Relaxed structures: Pt3Be on amorphous HfSiO4

The learned potential PET-MAD made the oxide and the electrode by melting and quenching. DFT then relaxed the atoms toward forces of 0.1 eV/Å.

A periodic stack of oxide and electrode (Be23Hf19O76Pt68Si19), relaxed in r2SCAN:
205
Lattice="10.5 0 0 0 10.5 0 0 0 27.5164" pbc="T T T"
O 7.281 6.958 0.024
Si 10.138 1.633 0.305
O 6.835 2.252 0.257
O 1.12 0.937 0.489
O 5.636 9.053 0.5
O 1.862 8.834 0.588
O 0.249 6.204 0.997
Hf 10.233 8.108 1.023
Si 6.97 8.208 1.014
O 8.403 8.999 1.014
Hf 5.708 0.731 1.059
O 3.828 6.481 1.11
O 5.822 4.831 1.466
O 9.264 1.504 1.621
O 3.714 0.69 1.667
O 8.879 4.447 1.888
Hf 7.128 3.516 2.034
Si 4.376 5.311 2.067
O 3.372 4.039 2.234
Hf 2 10.136 2.208
Si 9.975 5.54 2.251
O 6.954 0.165 2.393
O 0.069 9.56 2.444
O 5.538 2.243 2.47
O 6.69 7.629 2.509
O 9.198 6.96 2.707
Hf 3.692 2.278 3.026
Hf 8.808 0.026 3.1
O 0.49 5.207 3.447
O 2.783 8.775 3.355
O 4.544 5.936 3.541
Si 7.889 7.494 3.604
O 1.96 1.072 3.663
O 6.941 3.952 3.98
O 8.332 8.905 4.165
O 9.29 1.083 4.693
O 7.581 6.398 4.729
Si 2.682 8.431 4.946
O 3.909 1.831 4.962
Si 4.168 5.965 5.107
Si 2.578 0.958 5.241
Si 6.897 4.993 5.197
O 1.337 7.557 5.217
Hf 0.941 5.615 5.283
O 2.813 5.121 5.425
O 3.936 7.534 5.479
O 10.258 3.818 5.692
O 2.737 9.899 5.664
O 5.441 5.304 5.848
O 1.524 1.656 6.206
Hf 10.092 1.744 6.332
O 7.76 4.434 6.455
Si 9.3 4.437 6.879
O 9.988 5.928 6.903
O 9.563 3.233 7.935
Pt 7.686 0.779 8.043
Be 9.694 6.931 8.079
Pt 10.203 0.025 8.35
Pt 8.258 8.711 8.737
Pt 2.367 10.343 8.713
Pt 0.987 8.13 8.844
Pt 5.663 9.71 8.77
Be 9.234 2.223 9.094
Pt 3.671 8.045 9.072
Pt 5.102 5.766 9.314
Pt 7.802 6.216 9.37
Pt 7.043 3.808 9.643
Pt 2.36 5.82 9.558
Be 6.234 7.774 9.678
Be 4.852 3.518 9.858
Pt 5.888 1.466 10.084
Pt 3.156 2.003 10.091
Pt 10.335 6.168 10.174
Pt 0.849 3.745 10.302
Be 4.08 10.431 10.27
Pt 8.309 0.291 10.58
Pt 0.675 1.095 10.561
Pt 10.33 8.88 11.031
Be 3.752 6.953 11.084
Pt 9.036 2.779 11.339
Pt 2.467 9.188 11.435
Pt 3.475 4.344 11.521
Pt 7.819 8.125 11.487
Pt 5.197 8.819 11.474
Be 6.861 3.642 11.815
Pt 8.449 5.354 11.793
Be 4.629 2.154 11.926
Pt 5.752 6.079 11.932
Be 2.484 0.909 12.074
Pt 1.698 6.583 12.173
Be 1.253 3.723 12.41
Pt 6.838 1.44 12.594
Pt 9.105 10.224 12.995
Be 0.642 8.605 13.087
Pt 0.463 1.712 13.181
Pt 4.465 0.137 13.283
Be 3.816 5.87 13.273
Pt 5.438 3.779 13.548
Pt 9.562 6.968 13.518
Pt 3.081 2.549 13.607
Be 8.764 2.035 13.701
Pt 9.811 4.187 13.813
Pt 4.7 7.863 13.93
Pt 1.954 10.149 14.078
Pt 7.297 8.584 14.158
Pt 1.951 4.861 14.252
Pt 7.141 5.8 14.282
Be 5.571 1.71 14.518
Pt 2.118 7.547 14.631
Pt 7.605 0.607 15.204
Be 1.603 1.765 15.218
Pt 7.509 3.327 15.202
Pt 10.03 9.029 15.193
Pt 4.521 5.435 15.457
Pt 9.941 1.902 15.742
Be 6.029 7.176 15.688
Be 8.486 7.349 15.653
Pt 0.101 6.061 15.832
Be 3.219 9.269 15.828
Pt 3.765 1.217 15.903
Pt 5.474 9.638 15.886
Be 9.682 4.029 16.268
Pt 1.571 3.65 16.536
Be 2.539 6.061 16.501
Pt 1.18 0.011 16.767
Be 5.892 1.602 16.816
Pt 8.009 5.536 16.988
Pt 5.927 3.875 17.243
Pt 4.399 7.465 17.343
Pt 7.067 8.03 17.426
Pt 1.853 8.094 17.428
Pt 8.878 10.18 17.435
Be 2.269 1.794 17.686
Pt 8.011 2.204 17.744
Pt 9.687 7.61 17.759
Pt 3.78 9.975 18.05
Pt 3.728 4.87 18.134
Pt 6.383 0.122 18.347
Be 5.945 5.988 18.312
Pt 1.2 5.789 18.355
Pt 4.312 2.221 18.513
Pt 9.726 4.081 18.473
Pt 10.363 1.551 18.785
Pt 1.726 3.375 19.21
Pt 0.355 9.504 19.166
Pt 2.252 0.808 19.685
O 6.311 6.009 19.788
O 6.882 8.657 20.067
Si 6.868 7.205 20.747
O 2.903 6.02 21.118
Hf 6.816 10.378 21.073
O 8.39 6.897 21.223
O 5.782 3.642 21.318
Hf 4.79 5.405 21.321
O 10.238 8.97 21.4
O 5.035 0.296 21.524
O 0.359 6.424 21.654
O 5.782 7.031 21.918
Si 9.711 7.491 21.857
O 7.554 1.59 21.969
Si 1.732 5.738 22.161
O 2.622 10.05 22.181
Si 6.692 3.016 22.45
O 1.463 4.178 22.405
O 0.527 1.59 22.545
Si 3.871 0.492 22.601
O 7.443 9.246 22.685
Hf 0.764 10.073 22.736
O 3.361 2 22.805
O 8.078 3.789 22.871
Hf 9.197 2.172 23.2
O 4.417 5.182 23.248
O 9.49 7.771 23.525
O 1.979 6.404 23.661
O 5.911 2.653 23.818
Hf 1.873 2.832 23.769
O 9.609 0.188 23.93
Si 7.919 8.365 23.932
O 4.448 10.49 24.057
O 7.24 6.998 24.389
O 1.211 9.155 24.495
O 10.255 3.15 24.622
O 7.95 1.589 25.024
Hf 3.65 5.543 24.951
Hf 0.687 7.136 25.097
O 2.286 1.101 25.239
O 2.559 3.968 25.201
Si 8.74 0.216 25.291
O 7.958 9.311 25.303
Si 3.823 0.5 25.441
O 10.197 5.53 25.706
Hf 6.321 2.748 25.753
Si 9.645 4.033 25.886
O 7.989 4.206 25.926
O 5.348 4.493 25.873
O 4.937 6.989 25.947
Hf 6.737 5.994 25.965
O 2.384 6.957 26.116
O 4.911 1.319 26.326
O 3.394 9.728 26.37
Hf 1.318 10.014 26.399
O 10.443 8.411 26.546
O 9.751 0.511 26.557
O 10.105 3.112 27.161
Hf 3.791 7.873 27.3

A periodic stack of oxide and electrode (Be23Hf19O76Pt68Si19), relaxed in r2SCAN:
205
Lattice="10.5 0 0 0 10.5 0 0 0 27.0452" pbc="T T T"
Hf 10.152 3.924 0.157
O 8.992 0.248 0.412
O 2.811 9.624 0.396
O 5.436 0.08 0.455
O 1.574 3.505 0.543
O 1.962 6.771 0.473
O 4 4.516 0.555
Hf 5.928 8.659 0.938
O 7.715 7.984 0.969
O 3.689 1.856 1.064
Si 3.032 3.392 1.175
Hf 1.397 8.595 1.243
Hf 8.808 6.516 1.63
Si 9.731 0.725 1.759
O 9.902 2.32 1.758
O 6.315 2.968 1.994
O 0.632 10.446 2.029
O 9.838 4.725 2.089
Hf 5.371 1.328 2.247
O 7.215 5.495 2.281
O 4.701 7.858 2.288
O 10.284 7.619 2.638
O 6.536 10.115 2.643
O 3.047 3.563 2.784
Si 6.765 4.155 3.046
O 8.94 0.421 3.147
O 2.467 9.053 3.122
Hf 9.912 3.417 3.623
Si 3.814 8.178 3.551
Si 7.723 9.985 3.742
O 7.975 3.498 3.896
O 8.186 8.432 3.892
O 1.252 2.058 4.042
Si 2.217 3.434 4.147
O 5.542 4.466 4.083
Hf 1.292 10.459 4.112
O 5.128 1.482 4.193
Si 9.722 7.92 4.175
O 1.071 4.569 4.253
O 3.251 6.883 4.343
O 4.628 9.093 4.608
O 0.036 9.156 4.801
O 9.672 6.567 5.028
O 7.42 0.125 5.177
O 3.323 3.498 5.317
Si 4.787 4.213 5.474
O 2.502 10.283 5.579
O 9.885 3.548 5.777
Hf 6.027 1.243 5.971
Si 3.289 6.639 5.959
Si 3.846 9.502 5.988
O 4.546 5.636 6.223
Hf 0.079 5.347 6.31
O 1.922 6.002 6.437
O 5.674 3.265 6.473
O 3.556 8.07 6.708
O 4.759 0.034 6.765
Pt 0.042 2.402 7.5
Pt 7.815 9.175 7.707
Pt 0.025 10.225 7.751
Be 8.681 0.81 8.077
Be 5.918 3.312 8.074
Pt 10.145 7.655 8.244
Pt 5.978 7.337 8.309
Pt 8.238 2.93 8.625
Pt 2.064 1.166 8.739
Pt 6.474 0.913 8.814
Pt 9.911 5.014 8.966
Be 8.137 7.126 9.027
Pt 4.259 5.179 9.1
Pt 2.009 9.011 9.07
Pt 1.885 3.79 9.19
Pt 6.98 5.117 9.249
Pt 1.79 6.371 9.252
Pt 4.271 2.527 9.506
Be 6.132 9.132 9.568
Pt 9.015 9.627 9.93
Pt 4.217 10.406 10.024
Be 0.55 0.367 10.08
Pt 4.062 7.699 10.155
Be 8.385 1.338 10.533
Pt 10.284 2.669 10.516
Be 0.475 8.616 10.668
Be 8.392 4.097 10.769
Pt 6.542 2.746 10.889
Be 2.93 5.157 10.902
Be 5.482 5.279 10.945
Pt 9.503 6.99 10.991
Pt 6.758 7.337 11.091
Pt 2.236 2.067 11.453
Pt 6.922 10.261 11.456
Pt 2.072 9.867 11.776
Pt 1.764 7.081 11.862
Pt 10.016 0.184 12.135
Pt 4.404 3.792 12.326
Pt 4.686 1.187 12.372
Pt 9.813 4.736 12.368
Pt 4.599 9.065 12.494
Pt 7.056 4.902 12.608
Pt 4.394 6.472 12.56
Pt 8.497 2.368 12.73
Pt 1.877 4.402 12.772
Be 0.446 2.516 12.881
Pt 8.467 8.528 12.883
Be 0.325 8.605 13.081
Be 6.228 2.671 13.354
Be 6.286 7.626 13.475
Be 6.299 10.214 13.676
Pt 2.332 1.093 13.931
Pt 10.122 6.62 14.133
Pt 2.297 9.003 14.402
Pt 2.277 6.413 14.47
Pt 10.211 1.02 14.65
Pt 10.056 3.638 14.816
Pt 7.555 6.369 14.833
Pt 7.507 1.165 14.935
Pt 4.784 1.154 14.999
Pt 4.789 3.787 14.957
Pt 7.469 3.786 15.1
Pt 4.899 6.379 15.111
Pt 4.866 9.011 15.103
Pt 2.199 3.361 15.257
Pt 7.552 8.974 15.28
Pt 10.259 8.93 15.368
Be 1.533 0.014 15.885
Be 3.263 7.742 16.233
Be 3.167 5.195 16.25
Pt 0.756 5.337 16.334
Be 8.82 0.159 16.416
Be 6 2.526 16.514
Be 6.312 10.445 16.589
Pt 9.82 2.215 17.157
Pt 8.868 4.773 17.224
Pt 1.926 1.625 17.377
Pt 4.032 3.388 17.521
Pt 7.169 6.773 17.468
Pt 9.893 7.325 17.536
Pt 2.648 9.452 17.675
Pt 4.574 0.807 17.775
Pt 4.598 6.065 17.808
Pt 5.209 8.698 17.769
Pt 0.041 10.139 17.763
Pt 2.105 6.814 17.871
Pt 7.326 1.52 17.998
Pt 7.871 9.339 17.975
Pt 6.528 4.127 18.197
Be 0.95 8.379 18.926
Be 5.422 2.349 19.235
O 0.552 0.671 20.278
O 1.13 8.569 20.431
O 0.032 3.357 20.687
O 5.088 2.415 20.806
O 8.126 4.563 20.943
O 10.346 6.031 20.979
Si 0.774 2.03 21.198
O 2.4 2.235 21.213
Si 0.555 9.88 21.249
Si 9.675 4.604 21.336
Hf 6.34 4.009 21.515
O 9.645 9.163 21.697
Si 3.869 1.864 21.79
O 5.039 5.35 22.038
O 3.998 0.284 22.094
Hf 0.881 7.268 22.08
O 2.901 7.676 22.286
O 0.087 1.404 22.545
O 1.472 9.781 22.606
O 1.719 5.486 22.902
O 9.843 4.432 22.974
O 4.13 2.701 23.162
O 6.979 3.514 23.277
Hf 3.716 6.12 23.251
O 7.211 10.154 23.289
Hf 8.804 8.937 23.43
Hf 3.459 9.393 23.356
O 7.611 7.366 23.507
O 1.501 3.017 23.727
Si 0.764 4.417 23.753
O 4.945 7.739 23.85
O 10.424 7.566 23.866
Hf 0.998 1.158 24.328
Si 6.399 7.401 24.578
Si 3.896 3.08 24.733
Si 6.56 10.305 24.742
O 3.677 4.709 24.807
O 2.415 10.236 24.845
O 9.706 10.277 24.763
O 4.946 10.461 24.756
O 2.55 7.015 24.986
Hf 6.871 3.95 25.173
O 6.33 5.893 25.201
O 0.547 4.872 25.295
O 7.472 0.937 25.522
O 2.845 2.086 25.482
O 5.285 2.825 25.544
O 6.833 8.797 25.457
Hf 0.604 6.972 25.739
O 10.243 1.9 25.825
Si 9.054 0.754 25.92
Hf 3.735 0.477 26.44
O 8.34 3.606 26.368
Hf 3.601 6.153 26.556
O 4.922 7.528 26.708
O 0.171 8.568 26.784
O 9.671 5.997 26.961

A periodic stack of oxide and electrode (Be23Hf19O76Pt68Si19), relaxed in r2SCAN:
205
Lattice="10.5 0 0 0 10.5 0 0 0 26.8846" pbc="T T T"
O 5.429 10.205 0.049
Hf 0.951 2.898 0.281
O 3.252 6.028 0.411
Hf 10.067 6.84 0.629
O 9.534 2.631 0.661
Si 1.943 9.55 0.721
O 1.037 8.22 0.758
O 7.926 10.405 0.949
O 5.387 7.75 1.209
Si 4.959 9.316 1.334
O 1.124 0.312 1.42
O 8.641 7.723 1.501
O 3.352 9.329 1.537
O 2.027 3.099 1.938
O 7.354 3.493 1.942
O 0.116 5.512 2.036
Hf 4.26 6.366 1.979
O 4.533 4.178 2.217
Hf 8.016 9.24 2.634
O 5.826 9.812 2.607
O 4.216 1.672 2.747
Si 3.361 3.019 2.763
Si 6.092 4.05 2.795
Si 0.488 0.281 2.96
O 6.244 5.657 3.135
O 9.862 9.663 3.13
O 10.34 1.718 3.284
O 3.108 6.947 3.415
Hf 8.535 2.399 3.497
Si 10.371 5.611 3.614
O 7.557 0.727 3.731
O 8.768 5.536 3.859
O 1.74 10.484 3.93
Hf 5.49 0.826 4.011
O 6.12 3.092 4.072
O 7.411 7.871 4.076
Si 7.385 6.303 4.239
O 0.55 6.959 4.212
O 3.056 3.472 4.294
O 0.542 4.354 4.426
Si 2.102 7.061 4.693
O 4.229 9.997 4.71
Si 2.693 9.947 5.099
Si 1.955 4.231 5.221
O 8.4 3.043 5.283
O 2.288 8.429 5.519
O 2.406 5.744 5.604
O 6.93 5.653 5.679
O 5.364 1.614 5.955
Hf 6.665 3.341 6.224
O 2.483 0.46 6.386
O 1.933 3.311 6.567
O 4.666 3.964 6.596
Hf 3.753 2.152 7.047
Be 7.143 6.113 7.129
Be 1.754 0.046 7.687
Pt 8.262 9.881 7.662
Be 1.444 3.742 7.987
Be 4.75 4.582 7.977
Pt 7.703 1.875 8.22
Pt 10.256 0.868 8.353
Pt 0.128 8.598 8.366
Pt 6.719 7.894 8.5
Pt 8.931 6.428 8.599
Pt 9.801 3.679 8.709
Pt 6.992 4.495 8.742
Pt 5.944 10.39 8.723
Pt 0.972 5.894 8.977
Be 4.56 8.669 9.165
Pt 3.369 0.219 9.282
Pt 5.142 2.336 9.274
Pt 4.843 6.35 9.417
Pt 3.117 4.246 9.47
Be 8.662 8.808 9.538
Pt 2.467 7.998 9.599
Pt 1.547 2.218 9.817
Be 1.144 9.979 9.8
Pt 8.066 2.72 10.669
Be 10.232 3.053 10.927
Pt 7.598 10.318 10.937
Pt 9.595 5.304 11.045
Pt 7.632 7.207 11.009
Pt 10.127 0.732 11.054
Pt 5.423 4.196 11.18
Be 1.108 6.383 11.217
Pt 10.26 8.307 11.186
Pt 5.045 0.258 11.467
Be 5.614 6.388 11.643
Pt 4.299 8.286 11.645
Pt 3.27 5.852 11.678
Pt 2.281 10.451 11.81
Pt 3.409 2.376 11.921
Be 7.468 4.838 11.861
Pt 1.274 4.074 12.128
Pt 6.535 2.217 12.634
Be 8.218 8.738 12.584
Pt 1.893 7.854 12.814
Be 0.279 9.975 12.767
Pt 8.975 3.408 13.137
Be 3.999 4.185 13.095
Pt 8.656 0.394 13.304
Pt 6.284 7.711 13.396
Pt 8.597 6.117 13.466
Be 3.797 0.536 13.603
Pt 0.615 1.709 13.581
Pt 6.04 4.964 13.816
Pt 6.101 10.361 13.912
Pt 9.958 8.373 14.044
Pt 0.704 5.868 14.169
Pt 3.467 5.948 14.4
Pt 4.069 8.597 14.438
Pt 4.707 2.505 14.501
Pt 1.735 9.945 14.547
Be 7.212 3.014 14.648
Pt 2.163 3.661 14.572
Pt 9.059 1.845 15.379
Be 5.509 6.675 15.431
Pt 9.182 4.636 15.568
Pt 7.823 7.746 15.566
Be 8.092 10.08 15.582
Pt 2.806 1.44 15.869
Be 10.005 6.951 15.949
Be 5.183 9.931 15.882
Be 0.702 2.403 15.958
Pt 1.883 7.431 16.056
Pt 6.529 1.334 16.314
Pt 6.577 4.257 16.374
Pt 0.013 9.344 16.571
Be 2.345 9.637 16.947
Pt 4.037 5.527 17.038
Pt 4.203 8.208 17.189
Pt 1.973 3.622 17.409
Pt 4.513 2.946 17.484
Pt 6.722 9.399 17.485
Pt 0.245 5.635 17.578
Pt 6.38 6.77 17.565
Pt 4.262 0.299 17.664
Pt 8.855 0.595 17.677
Pt 1.04 0.946 17.735
Pt 9.881 3.103 17.806
Pt 8.921 7.737 17.925
Be 2.437 6.667 18.105
Pt 7.289 2.677 18.416
Pt 8.305 5.174 18.434
Pt 5.632 4.65 19.107
O 2.042 6.783 19.519
O 0.159 8.62 20.19
Si 0.873 7.21 20.488
O 5.997 10.252 20.529
O 3.313 0.781 20.689
O 8.676 10.234 20.73
O 10.363 5.95 20.821
Hf 8.126 5.927 20.896
O 7.514 7.876 21.021
O 0.68 0.557 21.088
O 1.828 3.051 21.126
O 6.234 5.269 21.072
Si 7.311 9.479 21.175
Si 10.165 9.796 21.229
Si 4.512 10.304 21.256
Si 1.996 1.462 21.389
O 4.054 8.773 21.375
O 1.603 7.233 21.975
Hf 1.397 4.823 22.069
O 3.322 5.427 22.098
O 8.573 4.418 22.241
O 4.726 0.459 22.739
Hf 5.123 4.803 22.687
O 10.079 9.095 22.691
O 8.143 1.679 22.784
O 7.044 9.72 22.806
Hf 3.532 7.604 22.881
O 10.456 2.864 23.001
O 2.147 1.38 23.097
O 5.947 3.067 23.056
Si 8.828 3.071 23.079
O 5.308 6.686 23.336
O 0.19 5.81 23.464
O 2.203 9.189 23.49
Hf 6.385 1.286 23.649
O 7.862 6.689 23.701
Hf 0.662 7.856 23.836
Si 1.238 2.486 23.943
O 2 3.917 23.866
Hf 6.589 8.19 24.008
O 4.646 8.884 24.317
O 2.424 6.852 24.5
Hf 3.385 10.436 24.497
O 8.552 3.557 24.66
O 4.444 4.479 24.74
Hf 9.113 5.606 24.664
O 4.58 1.664 24.959
O 0.945 1.91 25.383
O 10.046 7.292 25.455
O 7.242 1.186 25.573
Hf 2.621 5.212 25.625
O 7.302 9.037 25.591
Si 4.562 3.121 25.711
O 2.393 10.037 26.134
O 0.787 4.715 26.322
O 3.112 3.267 26.435
Si 7.038 10.351 26.517
O 5.895 3.357 26.577
O 8.541 5.282 26.61
Hf 7.918 3.36 26.695

A periodic stack of oxide and electrode (Be23Hf19O76Pt68Si19), relaxed in r2SCAN:
205
Lattice="10.5 0 0 0 10.5 0 0 0 26.8595" pbc="T T T"
O 9.058 1.871 0.126
O 3.686 3.106 0.333
Si 0.117 1.541 0.371
O 1.44 4.475 0.45
O 9.573 6.548 0.624
O 0.319 10.444 0.559
O 3.319 10.089 0.734
O 6.438 2.265 0.893
Hf 4.684 1.362 0.995
Si 7.984 2.544 1.147
O 8.285 4.108 1.152
Hf 0.911 6.257 1.202
O 6.788 7.085 1.3
O 0.582 2.253 1.783
O 1.412 8.474 1.847
O 9.208 8.838 1.774
Si 0.098 9.592 1.931
Hf 2.426 3.369 2.022
O 2.992 5.489 1.998
Si 2.972 9.155 2.047
O 4.139 8.085 2.143
Hf 8.355 5.753 2.21
O 5.944 10.489 2.167
O 3.474 1.795 2.498
O 8.273 1.658 2.602
O 10.356 5.564 2.842
O 0.166 0.021 3.214
Si 6.963 0.741 3.184
Hf 5.798 8.062 3.264
O 2.854 9.96 3.426
Si 3.624 5.625 3.536
O 7.551 4.535 3.621
O 1.305 3.421 3.797
O 3.731 4.01 3.85
O 5.043 6.328 3.785
O 7.777 7.202 3.762
Hf 10.395 1.884 3.891
O 7.594 9.96 4.005
O 6.263 1.695 4.246
O 2.34 6.224 4.332
O 4.915 9.065 4.731
Hf 0.651 5.299 4.768
O 9.533 3.611 4.948
Si 3.559 9.946 4.897
Si 8.01 4.252 5.123
O 10.124 6.936 5.163
Si 8.523 7.069 5.23
Hf 2.822 2.818 5.258
O 3.963 0.983 5.38
O 1.244 1.49 5.362
Si 8.143 9.951 5.545
O 9.536 0.269 5.599
O 8.032 5.688 5.926
O 2.422 9.468 5.947
O 8.159 8.421 6.037
O 7.147 3.303 6.122
Hf 5.786 1.842 6.161
O 1.682 4.231 6.222
O 7.042 0.189 6.495
O 4.338 3.226 6.554
Hf 0.835 10.408 6.643
Be 1.863 4.892 7.565
Be 7.061 0.043 8.041
Be 4.29 3.43 8.086
Pt 8.018 3.457 8.19
Pt 1.478 7.11 8.209
Pt 3.678 5.639 8.661
Be 3.676 7.908 8.713
Pt 10.325 9.204 8.751
Pt 0.922 1.239 8.911
Pt 3.522 1.367 9.062
Pt 6.096 1.781 9.101
Pt 5.75 7.095 9.087
Pt 9.396 6.715 9.275
Pt 7.682 8.821 9.334
Pt 5.199 9.723 9.255
Pt 8.737 0.897 9.386
Pt 10.122 3.472 9.527
Pt 2.263 3.581 9.451
Pt 5.864 4.414 9.545
Pt 2.399 9.507 9.463
Be 0.895 5.513 9.672
Be 8.199 4.715 10.093
Pt 1.007 7.692 10.89
Be 8.728 2.557 10.998
Be 2.447 1.466 11.155
Pt 2.723 5.691 11.246
Be 5.047 5.829 11.159
Pt 7.333 6.526 11.155
Pt 4.07 8.106 11.151
Be 6.305 9.267 11.275
Pt 9.401 9.307 11.279
Pt 4.812 0.82 11.405
Pt 0.061 1.133 11.648
Pt 10.02 5.382 11.556
Pt 4.295 3.494 11.687
Pt 6.998 3.58 11.944
Pt 1.458 3.427 12.001
Pt 7.553 0.824 12.073
Pt 2.17 9.882 12.272
Pt 9.485 3.251 13.141
Pt 7.587 8.543 13.092
Pt 5.395 6.919 13.183
Pt 10.167 7.644 13.221
Be 3.09 4.698 13.254
Pt 2.443 7.295 13.288
Be 9.309 10.263 13.337
Pt 4.962 9.604 13.399
Pt 3.114 1.659 13.52
Pt 7.951 5.697 13.597
Be 10.496 5.354 13.84
Pt 5.769 1.781 13.904
Pt 5.345 4.474 14.148
Pt 0.623 0.979 14.286
Be 7.491 3.512 14.325
Be 6.926 10.31 14.347
Pt 1.355 3.526 14.71
Pt 8.486 1.401 14.833
Pt 1.854 9.236 15.041
Be 8.864 6.989 15.214
Pt 3.043 5.545 15.328
Pt 9.602 9.176 15.343
Pt 4.265 7.989 15.414
Pt 0.683 6.84 15.535
Pt 4.088 0.211 15.68
Pt 9.397 4.497 15.733
Pt 6.946 8.353 15.711
Pt 3.855 2.918 15.851
Be 10.434 2.261 16.036
Pt 6.913 5.681 16.124
Be 2.067 1.171 16.151
Pt 6.638 3.029 16.477
Pt 6.758 0.399 16.625
Be 4.827 4.889 16.594
Be 1.161 4.609 16.728
Pt 0.321 0.091 17.431
Be 5.022 1.607 17.374
Pt 8.917 2.031 17.568
Pt 9.246 6.886 17.615
Pt 2.337 8.847 17.637
Be 7.988 4.347 17.78
Pt 4.979 9.334 17.835
Pt 8.523 9.405 17.818
Pt 1.137 2.499 17.948
Pt 4.059 6.827 17.887
Pt 3.098 4.294 18.135
Pt 1.454 6.445 18.098
Pt 3.182 0.859 18.233
Pt 6.709 7.402 18.178
Pt 10.082 4.508 18.419
Pt 5.949 4.908 18.532
Be 0.205 8.49 18.527
O 5.368 3.69 20.061
O 0.11 8.572 20.129
O 2.882 1.16 20.458
O 6.605 1.325 20.49
Hf 3.333 3.176 20.648
O 8.212 9.778 20.692
Si 9.699 9.556 21.141
Si 6.062 2.71 21.162
Si 6.948 0.043 21.4
O 1.525 3.38 21.363
O 0.856 6.205 21.367
O 0.059 0.339 21.529
Si 0.846 7.77 21.458
O 5.751 9.447 21.46
O 2.047 8.766 21.849
Hf 1.972 0.295 21.938
O 7.279 3.422 21.933
O 4.715 2.423 22.02
O 3.363 4.994 22.119
O 9.952 8.355 22.319
O 4.773 7.271 22.498
Hf 1.332 4.725 22.736
Si 5.788 8.498 22.786
O 7.341 0.438 22.911
Si 4.326 5.85 23.101
O 7.279 7.971 23.087
O 2.068 1.239 23.67
O 0.281 3.298 23.739
Hf 7.279 4.094 23.738
O 5.555 5.044 23.715
O 8.782 5.343 23.735
O 0.788 6.59 23.949
Hf 8.952 7.262 23.885
O 5.255 9.469 24.018
O 3.325 6.235 24.387
Si 1.437 2.49 24.516
O 2.529 3.751 24.615
O 2.373 8.752 24.721
Hf 6.656 0.633 24.791
Si 1.996 7.199 24.814
O 7.141 2.526 24.871
O 9.696 8.309 25.352
O 7.33 6.97 25.714
Hf 3.977 9.457 25.659
O 4.867 0.763 25.846
O 1.036 1.95 25.983
O 7.551 9.998 26.075
Hf 3.236 4.803 26.233
O 2.055 6.734 26.378
O 5.018 8.047 26.396
O 5.117 5.471 26.591
Si 6.006 6.794 26.677
Hf 8.454 8.385 26.805
